Relaxed structures from a DFT study of Co(cyclo[CCHCHCHCH]) adsorbed on Al/Co-terminated CoAl(110)

They can include metastable forms and reference structures, such as a clean host or a free molecule. Learned potentials proposed many of the starting structures, and made any amorphous part.

A slab (Al32C5Co33H4, net moment 1.1 μB), relaxed in rev-vdW-DF2 with the first 32 atoms held:
74
Lattice="9.8332 0 0 -3.2777 9.2708 0 0 0 22.5" pbc="T T F"
Al 0 0 6
Co 2.458 0 6
Al 4.917 0 6
Co 7.375 0 6
Co -0.819 2.318 6
Al 1.639 2.318 6
Co 4.097 2.318 6
Al 6.555 2.318 6
Al -1.639 4.635 6
Co 0.819 4.635 6
Al 3.278 4.635 6
Co 5.736 4.635 6
Co -2.458 6.953 6
Al 0 6.953 6
Co 2.458 6.953 6
Al 4.917 6.953 6
Co 0.819 1.159 8.007
Al 3.278 1.159 8.007
Co 5.736 1.159 8.007
Al 8.194 1.159 8.007
Al 0 3.477 8.007
Co 2.458 3.477 8.007
Al 4.917 3.477 8.007
Co 7.375 3.477 8.007
Co -0.819 5.794 8.007
Al 1.639 5.794 8.007
Co 4.097 5.794 8.007
Al 6.555 5.794 8.007
Al -1.639 8.112 8.007
Co 0.819 8.112 8.007
Al 3.278 8.112 8.007
Co 5.736 8.112 8.007
Co 2.451 0.005 9.996
Co 7.373 0.001 9.995
Al 1.647 2.319 10.012
Co 4.096 2.316 10.004
Al 6.552 2.326 10.047
Co 9.009 2.321 10.004
Co 0.817 4.637 9.995
Al 3.281 4.631 10.024
Co 5.75 4.625 10.013
Al 8.185 4.636 10.048
Co 2.466 6.948 9.987
Co -2.457 6.955 10.004
Al 0.006 6.964 10.002
Al 4.922 6.952 10.024
Al 1.631 9.262 10.002
Al 6.557 9.263 10.013
Co 5.683 1.116 11.92
Co 4.104 5.789 11.941
Co -0.797 5.859 11.919
Co 0.817 8.114 11.936
Co 0.821 1.158 11.965
Co 2.46 3.464 11.956
Co 5.748 8.114 11.956
Al 8.155 1.133 12.055
Al 0.012 3.524 12.053
Al 4.902 3.471 12.141
Co 7.332 3.505 12.117
Al 1.658 5.809 12.118
Al 6.555 5.809 12.14
Al 3.27 8.09 12.119
Al 3.256 1.14 12.159
Al -1.628 8.139 12.159
Co -0.223 1.903 13.832
C 7.904 3.102 13.918
H 6.901 1.129 14.438
H -0.415 4.719 14.421
C 7.699 1.843 14.646
C -0.813 3.726 14.638
C 8.663 1.705 15.685
C -0.35 2.873 15.679
H 0.49 3.072 16.341
H 8.765 0.853 16.353

A slab (Al32C5Co33H4, net moment 0.6 μB), relaxed in rev-vdW-DF2 with the first 32 atoms held:
74
Lattice="9.8332 0 0 -3.2777 9.2708 0 0 0 22.5" pbc="T T F"
Al 0 0 6
Co 2.458 0 6
Al 4.917 0 6
Co 7.375 0 6
Co -0.819 2.318 6
Al 1.639 2.318 6
Co 4.097 2.318 6
Al 6.555 2.318 6
Al -1.639 4.635 6
Co 0.819 4.635 6
Al 3.278 4.635 6
Co 5.736 4.635 6
Co -2.458 6.953 6
Al 0 6.953 6
Co 2.458 6.953 6
Al 4.917 6.953 6
Co 0.819 1.159 8.007
Al 3.278 1.159 8.007
Co 5.736 1.159 8.007
Al 8.194 1.159 8.007
Al 0 3.477 8.007
Co 2.458 3.477 8.007
Al 4.917 3.477 8.007
Co 7.375 3.477 8.007
Co -0.819 5.794 8.007
Al 1.639 5.794 8.007
Co 4.097 5.794 8.007
Al 6.555 5.794 8.007
Al -1.639 8.112 8.007
Co 0.819 8.112 8.007
Al 3.278 8.112 8.007
Co 5.736 8.112 8.007
Al 6.532 9.238 9.947
Co 2.436 0.009 10.012
Al 4.91 0.005 10.001
Co 7.37 0.004 9.997
Co -0.803 2.299 10.012
Co 4.074 2.333 10.024
Al 6.559 2.321 10.02
Al -1.632 4.631 10.001
Co 0.841 4.619 10.024
Al 3.287 4.648 10.016
Co 5.738 4.645 9.991
Co -2.452 6.95 9.997
Al 0.001 6.958 10.02
Co 2.467 6.958 9.991
Al 4.919 6.957 10.031
Al 1.646 2.327 10.091
Co 0.698 0.988 11.939
Co 5.706 1.146 11.927
Co 7.399 3.509 11.931
Co -0.822 5.762 11.927
Co 4.099 5.797 11.948
Co 0.842 8.146 11.931
Co 5.767 8.156 11.929
Al 3.244 1.148 12.135
Al 0 3.441 12.135
Al 4.99 3.472 12.092
Al 6.558 5.824 12.134
Al 1.61 5.862 12.092
Al 3.305 8.124 12.134
Al 8.133 1.191 12.183
Co 2.584 3.655 12.163
Al -1.588 8.065 12.182
Co 1.42 2.007 13.72
C 2.533 3.583 14.079
H 4.133 2.036 14.555
H 0.541 4.573 14.56
C 3.141 2.441 14.761
C 1.255 3.773 14.763
C 2.204 1.877 15.673
C 1.038 2.7 15.675
H 2.344 0.965 16.249
H 0.132 2.526 16.251

A slab (Al32C5Co33H4, net moment 1.5 μB), relaxed in rev-vdW-DF2 with the first 32 atoms held:
74
Lattice="9.8332 0 0 -3.2777 9.2708 0 0 0 22.5" pbc="T T F"
Al 0 0 6
Co 2.458 0 6
Al 4.917 0 6
Co 7.375 0 6
Co -0.819 2.318 6
Al 1.639 2.318 6
Co 4.097 2.318 6
Al 6.555 2.318 6
Al -1.639 4.635 6
Co 0.819 4.635 6
Al 3.278 4.635 6
Co 5.736 4.635 6
Co -2.458 6.953 6
Al 0 6.953 6
Co 2.458 6.953 6
Al 4.917 6.953 6
Co 0.819 1.159 8.007
Al 3.278 1.159 8.007
Co 5.736 1.159 8.007
Al 8.194 1.159 8.007
Al 0 3.477 8.007
Co 2.458 3.477 8.007
Al 4.917 3.477 8.007
Co 7.375 3.477 8.007
Co -0.819 5.794 8.007
Al 1.639 5.794 8.007
Co 4.097 5.794 8.007
Al 6.555 5.794 8.007
Al -1.639 8.112 8.007
Co 0.819 8.112 8.007
Al 3.278 8.112 8.007
Co 5.736 8.112 8.007
Al 4.902 0.003 10.05
Co 7.368 0.014 9.985
Al 9.826 0.003 10.029
Al 1.633 2.321 10.02
Co 4.115 2.306 10.012
Al 6.558 2.326 10.048
Co 9.009 2.324 10.002
Co 0.813 4.639 9.985
Al 3.278 4.626 9.996
Co 5.74 4.644 9.991
Al -1.637 4.651 10.001
Co 2.434 6.936 9.96
Co -2.461 6.969 10.011
Al 4.934 6.955 10.023
Co -0.818 9.256 10.016
Al -0.006 6.967 10.06
Co 0.804 1.155 11.948
Co 2.47 3.505 11.934
Co 7.39 3.568 11.936
Co 4.074 5.748 11.92
Al 3.233 7.994 11.882
Co -0.86 5.785 11.954
Co 5.698 8.185 12.042
Al 3.207 1.199 12.07
Co 5.733 1.164 12.056
Al 8.212 1.279 12.139
Al 0.023 3.491 12.137
Al 4.929 3.502 12.089
Al 1.584 5.781 12.079
Al 6.522 5.852 12.148
Al -1.643 8.11 12.172
Co 0.862 8.207 12.151
Co 4.167 8.892 13.723
C 1.951 8.528 13.788
H 5.081 1.528 14.048
C 5.589 0.583 14.296
H 2.751 6.547 14.555
C 2.741 7.634 14.638
C 6.522 0.486 15.383
C 3.482 8.372 15.612
H 6.911 1.32 15.963
H 4.109 7.946 16.392

A slab (Al32C5Co33H4, net moment 1.4 μB), relaxed in rev-vdW-DF2 with the first 32 atoms held:
74
Lattice="9.8332 0 0 -3.2777 9.2708 0 0 0 22.5" pbc="T T F"
Al 0 0 6
Co 2.458 0 6
Al 4.917 0 6
Co 7.375 0 6
Co -0.819 2.318 6
Al 1.639 2.318 6
Co 4.097 2.318 6
Al 6.555 2.318 6
Al -1.639 4.635 6
Co 0.819 4.635 6
Al 3.278 4.635 6
Co 5.736 4.635 6
Co -2.458 6.953 6
Al 0 6.953 6
Co 2.458 6.953 6
Al 4.917 6.953 6
Co 0.819 1.159 8.007
Al 3.278 1.159 8.007
Co 5.736 1.159 8.007
Al 8.194 1.159 8.007
Al 0 3.477 8.007
Co 2.458 3.477 8.007
Al 4.917 3.477 8.007
Co 7.375 3.477 8.007
Co -0.819 5.794 8.007
Al 1.639 5.794 8.007
Co 4.097 5.794 8.007
Al 6.555 5.794 8.007
Al -1.639 8.112 8.007
Co 0.819 8.112 8.007
Al 3.278 8.112 8.007
Co 5.736 8.112 8.007
Co 7.365 0.007 9.993
Al 9.83 0.004 10.023
Co -0.822 2.33 9.994
Al 1.633 2.324 10.017
Co 4.114 2.306 10.011
Co 0.812 4.644 9.986
Al 3.278 4.627 9.994
Co 5.74 4.632 9.999
Al -1.639 4.65 10.003
Co 2.438 6.941 9.977
Al 4.934 6.948 10.032
Co -2.459 6.966 10.009
Al -0.007 6.961 10.042
Co -0.817 9.259 10.004
Al 1.633 9.27 10.049
Al 6.557 2.316 10.054
Co 0.814 1.161 11.947
Co 2.481 3.507 11.929
Co 7.392 3.564 11.94
Co 4.072 5.716 11.93
Co -0.851 5.794 11.95
Al 3.269 7.981 11.944
Co 5.732 8.183 12.023
Co 5.758 1.086 12.121
Al 3.212 1.204 12.053
Al 8.223 1.276 12.083
Al 4.938 3.449 12.119
Al 0.031 3.497 12.131
Al 1.596 5.788 12.101
Al 6.52 5.846 12.146
Co 0.838 8.196 12.107
Al -1.635 8.121 12.17
C 1.791 8.781 13.684
Co 4.286 8.972 13.728
C 5.257 0.919 14.101
H 4.392 1.561 14.329
H 2.686 6.919 14.631
C 2.683 8.007 14.576
C 6.372 0.933 15.07
C 3.354 8.879 15.499
H 6.742 1.836 15.556
H 3.972 8.576 16.343

A slab (Al32C5Co33H4, net moment 1.1 μB), relaxed in rev-vdW-DF2 with the first 32 atoms held:
74
Lattice="9.8332 0 0 -3.2777 9.2708 0 0 0 22.5" pbc="T T F"
Al 0 0 6
Co 2.458 0 6
Al 4.917 0 6
Co 7.375 0 6
Co -0.819 2.318 6
Al 1.639 2.318 6
Co 4.097 2.318 6
Al 6.555 2.318 6
Al -1.639 4.635 6
Co 0.819 4.635 6
Al 3.278 4.635 6
Co 5.736 4.635 6
Co -2.458 6.953 6
Al 0 6.953 6
Co 2.458 6.953 6
Al 4.917 6.953 6
Co 0.819 1.159 8.007
Al 3.278 1.159 8.007
Co 5.736 1.159 8.007
Al 8.194 1.159 8.007
Al 0 3.477 8.007
Co 2.458 3.477 8.007
Al 4.917 3.477 8.007
Co 7.375 3.477 8.007
Co -0.819 5.794 8.007
Al 1.639 5.794 8.007
Co 4.097 5.794 8.007
Al 6.555 5.794 8.007
Al -1.639 8.112 8.007
Co 0.819 8.112 8.007
Al 3.278 8.112 8.007
Co 5.736 8.112 8.007
Co 2.456 0.001 9.995
Co 7.367 0.005 9.996
Al 1.635 2.326 10.047
Co 4.092 2.321 10.004
Al 6.563 2.319 10.013
Co 9.012 2.316 10.004
Al -1.636 4.631 10.024
Co 0.834 4.625 10.012
Al 3.268 4.636 10.047
Co 5.734 4.637 9.995
Co -2.451 6.948 9.987
Al 0.005 6.952 10.024
Co 2.459 6.955 10.004
Al 4.922 6.964 10.002
Al 1.64 9.263 10.013
Al 6.547 9.262 10.002
Co 0.766 1.117 11.919
Co -0.813 5.79 11.941
Co 4.119 5.859 11.919
Co 5.733 8.114 11.936
Co 5.737 1.159 11.966
Co 7.377 3.465 11.956
Co 0.831 8.114 11.956
Al 3.237 1.133 12.054
Al -0.015 3.472 12.14
Co 2.415 3.507 12.114
Al 4.928 3.524 12.054
Al 1.638 5.81 12.14
Al 6.574 5.81 12.119
Al -1.647 8.09 12.119
Al 8.172 1.14 12.159
Al 3.288 8.14 12.159
Co 4.686 1.902 13.832
C 2.983 3.106 13.916
H 1.971 1.137 14.429
H 4.502 4.717 14.426
C 2.772 1.847 14.642
C 4.1 3.725 14.64
C 3.733 1.703 15.682
C 4.557 2.869 15.681
H 3.829 0.849 16.349
H 5.395 3.064 16.346
